Relaxed crystal structures

Na2PtPb (P63/mmc), relaxed in r2SCAN+rVV10:
{"group": "P6_3/mmc", "cell": {"a": 4.782, "c": 9.117}, "sites": [["Pb", "2b", 0, 0, 0.25], ["Na", "4f", "1/3", "2/3", 0.5742], ["Pt", "2c", "1/3", "2/3", 0.25]]}

Na2PtPb (P63/mmc), relaxed in PBEsol:
{"group": "P6_3/mmc", "cell": {"a": 4.796, "c": 9.211}, "sites": [["Pb", "2b", 0, 0, 0.25], ["Na", "4f", "1/3", "2/3", 0.5745], ["Pt", "2c", "1/3", "2/3", 0.25]]}

Na2PtGe (P63/mmc), relaxed in r2SCAN+rVV10:
{"group": "P6_3/mmc", "cell": {"a": 4.318, "c": 9.843}, "sites": [["Ge", "2b", 0, 0, 0.25], ["Na", "4f", "1/3", "2/3", 0.5781], ["Pt", "2c", "1/3", "2/3", 0.25]]}

Na2PtGe (P63/mmc), relaxed in r2SCAN+rVV10:
{"group": "P6_3/mmc", "cell": {"a": 4.286, "c": 10.438}, "sites": [["Pt", "2b", 0, 0, 0.25], ["Na", "4f", "1/3", "2/3", 0.5862], ["Ge", "2c", "1/3", "2/3", 0.25]]}

NaPt (P63/mmc), relaxed in r2SCAN+rVV10:
{"group": "P6_3/mmc", "cell": {"a": 4.423, "c": 9.092}, "sites": [["Pt", "2b", 0, 0, 0.25], ["Na", "4f", "1/3", "2/3", 0.576], ["Pt", "2c", "1/3", "2/3", 0.25]]}

Na2CuAs (P63/mmc), relaxed in r2SCAN+rVV10:
{"group": "P6_3/mmc", "cell": {"a": 4.357, "c": 9.326}, "sites": [["Cu", "2b", 0, 0, 0.25], ["Na", "4f", "1/3", "2/3", 0.5857], ["As", "2c", "1/3", "2/3", 0.25]]}

Na2PtGa (P63/mmc), relaxed in r2SCAN+rVV10:
{"group": "P6_3/mmc", "cell": {"a": 4.324, "c": 10.035}, "sites": [["Ga", "2b", 0, 0, 0.25], ["Na", "4f", "1/3", "2/3", 0.5788], ["Pt", "2c", "1/3", "2/3", 0.25]]}

Na2PtBe (P63/mmc), relaxed in r2SCAN+rVV10:
{"group": "P6_3/mmc", "cell": {"a": 3.791, "c": 14.834}, "sites": [["Be", "2b", 0, 0, 0.25], ["Na", "4f", "1/3", "2/3", 0.6128], ["Pt", "2c", "1/3", "2/3", 0.25]]}

Mg2PtBe (P63/mmc), relaxed in r2SCAN+rVV10:
{"group": "P6_3/mmc", "cell": {"a": 4.079, "c": 8.86}, "sites": [["Be", "2b", 0, 0, 0.25], ["Mg", "4f", "1/3", "2/3", 0.5884], ["Pt", "2c", "1/3", "2/3", 0.25]]}
